Relaxed point defects in Hf3Ti3N3C2 (P21/m)

Each is one defect in a periodic cell, named by the atoms that it adds and removes. Nearby atoms may have rearranged, and its site needn't be the most stable one. Unless it was free, the lattice is the bulk crystal's, which may come from another functional.

Cu in place of one Hf atom (C16CuHf23N24Ti24), relaxed in r2SCAN:
88
Lattice="-3.6348 0 10.2257 5.4343 -9.4109 -0.0084 5.4343 9.4109 -0.0084" pbc="T T T"
N 6.864 -3.904 0.022
N 1.451 -0.777 0.02
N 6.868 5.476 0.002
Hf 4.883 -7.052 1.299
Hf 5.039 -3.936 1.297
Ti 7.713 0.627 1.273
Ti 2.304 0.659 1.304
Hf 4.881 2.307 1.292
Ti 2.311 4.038 1.304
Ti 7.749 4.045 1.295
Hf 5.029 5.441 1.267
Hf 5.024 8.68 1.27
Ti 2.177 -2.33 1.424
Ti 7.582 -2.344 1.419
Cu 4.786 -0.657 1.396
C 3.132 -3.901 2.537
C 8.547 -0.789 2.524
N 3.118 2.333 2.496
N 8.545 2.358 2.493
C 5.939 3.91 2.548
C 3.13 5.487 2.541
C 5.938 -5.493 2.55
N 0.512 -2.354 2.596
C 3.084 -0.797 2.554
C 0.499 0.787 2.564
C 5.946 0.783 2.556
N 6.002 -2.426 2.65
Ti 6.743 -0.665 3.75
Ti 1.462 2.345 3.695
Ti 6.905 2.362 3.68
Hf 4.024 -8.669 3.812
Hf 4.036 -5.44 3.825
Ti 6.766 -4.066 3.814
Ti 1.319 -4.035 3.802
Hf 4.203 -2.346 3.773
Ti 1.299 -0.657 3.822
Hf 4.04 0.715 3.794
Hf 4.041 3.959 3.814
Hf 4.176 7.056 3.786
N 2.188 -5.476 5.082
N 5.055 -3.921 5.121
N -0.381 -0.774 5.13
N 5.056 -0.78 5.105
N 2.194 0.774 5.085
N 7.617 0.776 5.069
N 2.204 3.911 5.091
N 5.055 5.484 5.121
Hf 3.063 -7.052 6.408
Hf 3.204 -3.954 6.387
Hf 3.21 -0.733 6.395
Ti 0.493 0.673 6.427
Ti 5.925 0.658 6.392
Hf 3.066 2.343 6.416
Ti 0.486 4.043 6.41
Ti 5.924 4.045 6.407
Hf 3.21 5.44 6.385
Hf 3.213 8.675 6.381
Ti 5.78 -2.356 6.507
Ti 0.354 -2.347 6.532
C 6.748 -0.788 7.632
N 1.297 2.348 7.623
N 6.73 2.358 7.608
C 4.112 -5.479 7.664
C 1.304 -3.908 7.661
N -1.305 -2.355 7.707
N 4.125 -2.35 7.711
C 1.301 -0.784 7.69
C -1.316 0.792 7.673
C 4.119 0.784 7.672
C 4.124 3.917 7.667
C 1.308 5.492 7.654
Ti 5.077 2.344 8.794
Ti -0.373 2.382 8.782
Hf 2.217 -8.667 8.929
Hf 2.217 -5.429 8.94
Ti -0.492 -4.032 8.927
Ti 4.937 -4.031 8.901
Hf 2.367 -2.32 8.948
Ti 4.965 -0.672 8.886
Ti -0.489 -0.627 8.947
Hf 2.217 3.962 8.932
Hf 2.362 7.059 8.904
Hf 2.21 0.711 8.989
N 0.377 -5.478 10.206
N 3.283 -0.79 10.212
N 0.322 0.835 10.153
N 5.802 0.779 10.188
N 0.376 3.925 10.199

Cu in place of one Ti atom (C16CuHf24N24Ti23), relaxed in r2SCAN:
88
Lattice="-3.6348 0 10.2257 5.4343 -9.4109 -0.0084 5.4343 9.4109 -0.0084" pbc="T T T"
N 1.429 -0.777 0.019
N 6.863 5.483 0.011
Hf 4.88 -7.049 1.302
Hf 5.071 -3.94 1.279
Hf 5.071 -0.766 1.279
Ti 7.738 0.65 1.294
Ti 2.307 0.661 1.294
Hf 4.88 2.343 1.302
Ti 7.741 4.044 1.286
Ti 2.304 4.056 1.302
Hf 5.011 5.444 1.278
Hf 5.011 8.672 1.278
Ti 2.165 -2.353 1.41
Cu 7.927 -2.353 1.606
C 3.128 -3.914 2.532
C 3.128 -0.792 2.532
N 3.111 2.349 2.502
N 8.546 2.356 2.494
C 5.934 3.917 2.548
C 5.942 -5.481 2.551
N 0.496 -2.353 2.592
N 5.887 -2.353 2.627
C 8.581 -0.726 2.565
C 0.5 0.788 2.557
C 5.942 0.776 2.551
C 3.146 5.431 2.573
Ti 6.9 2.345 3.683
Ti 1.465 2.361 3.692
Hf 4.044 -8.653 3.836
Hf 4.029 -5.432 3.817
Ti 1.318 -4.047 3.802
Ti 6.745 -4.031 3.791
Hf 4.142 -2.353 3.817
Ti 1.318 -0.659 3.802
Ti 6.745 -0.674 3.791
Hf 4.029 0.727 3.817
Hf 4.044 3.948 3.836
Hf 4.188 7.058 3.812
N 2.179 -5.488 5.082
N 5.046 -3.924 5.12
N -0.389 -0.779 5.127
N 5.046 -0.781 5.12
N 2.179 0.782 5.082
N 7.622 0.767 5.073
N 2.188 3.938 5.081
N 5.045 5.484 5.118
Hf 3.054 -7.059 6.405
Hf 3.192 -3.966 6.385
Hf 3.192 -0.739 6.385
Ti 0.476 0.672 6.406
Ti 5.914 0.666 6.411
Hf 3.054 2.354 6.405
Ti 0.479 4.04 6.42
Ti 5.91 4.033 6.398
Hf 3.201 5.444 6.389
Hf 3.201 8.672 6.389
Ti 0.348 -2.353 6.524
Ti 5.768 -2.353 6.514
C 6.726 -0.789 7.643
N 6.708 2.336 7.59
N 1.274 2.369 7.598
C 4.109 -5.492 7.659
C 1.292 -3.919 7.653
N -1.31 -2.353 7.712
N 4.126 -2.353 7.726
C 1.292 -0.786 7.653
C -1.326 0.787 7.674
C 4.109 0.787 7.659
C 4.109 3.918 7.666
C 1.292 5.494 7.651
Ti 5.057 2.348 8.788
Ti -0.378 2.358 8.797
Hf 2.203 -8.676 8.934
Hf 2.184 -5.471 8.905
Ti -0.506 -4.044 8.914
Ti 4.896 -4.047 8.914
Hf 2.36 -2.353 8.917
Ti -0.506 -0.662 8.914
Ti 4.896 -0.659 8.914
Hf 2.184 0.765 8.905
Hf 2.203 3.971 8.934
Hf 2.344 7.058 8.91
N 0.37 -5.474 10.2
N 3.189 -4.009 10.165
N 3.189 -0.697 10.165
N 0.37 0.768 10.2
N 5.793 0.766 10.194
N 0.359 3.94 10.203

Cu in place of one C atom (C15CuHf24N24Ti24), relaxed in r2SCAN:
88
Lattice="-3.6348 0 10.2257 5.4343 -9.4109 -0.0084 5.4343 9.4109 -0.0084" pbc="T T T"
N 6.865 -3.929 0.007
N 1.441 -0.792 0.008
N 6.858 -0.783 -0.004
N 6.864 5.478 0.004
Hf 4.77 -6.989 1.217
Ti 2.427 0.629 1.17
Hf 4.956 8.575 1.196
Hf 5.024 -3.958 1.28
Hf 5.044 -0.749 1.276
Ti 7.728 0.665 1.298
Hf 4.893 2.358 1.303
Ti 2.295 4.016 1.309
Ti 7.71 4.057 1.301
Hf 5.017 5.446 1.27
Ti 7.594 -2.36 1.392
Ti 2.156 -2.345 1.413
C 3.118 -3.929 2.548
C 3.129 -0.807 2.525
C 8.53 -0.8 2.531
N 3.128 2.373 2.509
N 8.511 2.356 2.496
C 3.115 5.488 2.532
C 5.934 -5.485 2.557
N 0.505 -2.37 2.603
N 5.942 -2.353 2.591
C 5.924 0.788 2.558
Cu 0.589 0.864 2.594
C 5.934 3.923 2.555
Ti 6.868 2.357 3.697
Hf 4.041 -5.472 3.823
Ti 1.314 -4.041 3.805
Ti 6.747 -4.007 3.786
Hf 4.174 -2.359 3.797
Ti 6.727 -0.675 3.793
Hf 3.999 0.735 3.806
Ti 1.543 2.509 3.829
Hf 4.056 3.984 3.821
Hf 4.161 7.065 3.791
Hf 3.923 -8.693 3.871
Ti 1.368 -0.852 3.938
N 2.184 -5.475 5.087
N 5.047 -3.924 5.122
N -0.395 -0.793 5.138
N 5.049 -0.78 5.126
N 2.204 0.78 5.116
N 7.587 0.772 5.092
N 2.217 3.962 5.109
N 5.045 5.481 5.128
Hf 3.061 -7.055 6.423
Hf 3.202 -3.967 6.384
Hf 3.211 -0.74 6.389
Ti 0.49 0.669 6.382
Ti 5.916 0.662 6.406
Hf 3.082 2.355 6.43
Ti 0.482 4.047 6.419
Ti 5.919 4.043 6.41
Hf 3.208 5.456 6.39
Hf 3.196 8.668 6.405
Ti 0.346 -2.356 6.526
Ti 5.781 -2.358 6.517
C 6.731 -0.783 7.647
N 1.299 2.356 7.618
N 6.722 2.354 7.609
C 4.117 -5.492 7.666
C 1.298 -3.915 7.65
N 4.127 -2.353 7.705
N -1.305 -2.349 7.715
C 1.305 -0.787 7.653
C -1.318 0.787 7.672
C 4.12 0.787 7.665
C 4.119 3.929 7.669
C 1.3 5.495 7.657
Ti -0.36 2.354 8.794
Ti 5.063 2.353 8.782
Hf 2.216 -5.439 8.93
Ti -0.503 -4.03 8.914
Ti 4.93 -4.043 8.905
Hf 2.354 -2.358 8.902
Ti -0.494 -0.681 8.886
Ti 4.928 -0.667 8.904
Hf 2.216 0.736 8.926
Hf 2.213 3.97 8.931
Hf 2.352 7.055 8.905
Hf 2.214 -8.666 8.96
N 0.344 -5.457 10.184
N 0.407 0.769 10.179
N 5.774 0.779 10.172
N 0.371 3.931 10.197

Cu in place of one N atom (C16CuHf24N23Ti24), relaxed in r2SCAN:
88
Lattice="-3.6348 0 10.2257 5.4343 -9.4109 -0.0084 5.4343 9.4109 -0.0084" pbc="T T T"
N 6.874 -3.92 0.006
N 1.421 -0.788 0.019
N 6.886 -0.779 0.019
N 6.865 5.485 0.004
Hf 4.877 -7.05 1.293
Hf 5.009 -3.937 1.257
Hf 5.032 -0.744 1.266
Ti 2.313 0.669 1.314
Ti 7.749 0.672 1.312
Hf 4.91 2.357 1.286
Ti 7.74 4.043 1.289
Ti 2.318 4.073 1.265
Hf 5.029 5.442 1.276
Hf 5.022 8.685 1.275
Ti 2.179 -2.365 1.371
Ti 7.604 -2.347 1.398
C 5.929 -5.438 2.505
C 3.121 -3.921 2.534
C 3.135 -0.797 2.521
C 8.566 -0.775 2.542
C 0.52 0.788 2.542
C 5.965 0.782 2.54
N 3.127 2.373 2.459
N 8.561 2.351 2.505
C 3.127 5.498 2.528
N 0.487 -2.382 2.562
N 5.951 -2.345 2.59
C 5.944 3.916 2.553
Ti 1.441 2.518 3.549
Ti 1.282 -0.89 3.693
Ti 6.909 2.357 3.691
Hf 4.035 -5.43 3.813
Ti 1.316 -4.054 3.802
Ti 6.756 -3.999 3.787
Hf 4.165 -2.339 3.794
Ti 6.781 -0.669 3.804
Hf 4.146 0.74 3.777
Hf 4.034 3.949 3.821
Hf 4.146 7.046 3.799
Hf 4.107 -8.665 3.854
Cu 1.976 0.831 5.005
N 2.194 -5.484 5.087
N 5.053 -3.928 5.117
N 5.065 -0.779 5.126
N 7.64 0.773 5.08
N 2.195 3.959 5.077
N 5.048 5.475 5.121
N -0.399 -0.81 5.152
Hf 3.054 -7.06 6.424
Hf 3.208 -3.97 6.387
Hf 3.269 -0.808 6.446
Ti 5.91 0.676 6.413
Ti 0.494 4.008 6.402
Ti 5.926 4.044 6.41
Hf 3.208 5.458 6.383
Hf 3.184 8.66 6.393
Ti 5.801 -2.364 6.507
Ti 0.358 -2.34 6.53
Hf 3.124 2.421 6.493
Ti 0.339 0.663 6.579
N 6.724 2.352 7.62
C 1.301 5.487 7.65
C 4.118 -5.49 7.669
C 1.306 -3.918 7.656
N -1.312 -2.36 7.724
N 4.146 -2.364 7.727
C 1.292 -0.799 7.692
C 6.731 -0.787 7.661
C -1.356 0.773 7.728
C 4.129 0.792 7.696
N 1.285 2.356 7.655
C 4.123 3.942 7.693
Ti -0.376 2.363 8.843
Ti 5.081 2.357 8.827
Hf 2.206 -8.672 8.944
Hf 2.213 -5.441 8.935
Ti -0.496 -4.027 8.921
Ti 4.936 -4.036 8.892
Hf 2.354 -2.358 8.924
Ti 4.936 -0.66 8.922
Hf 2.217 0.737 8.936
Hf 2.205 3.975 8.947
Hf 2.347 7.054 8.908
Ti -0.51 -0.689 8.959
N 0.372 -5.474 10.2
N 0.373 0.778 10.212
N 5.801 0.784 10.201
N 0.369 3.932 10.196
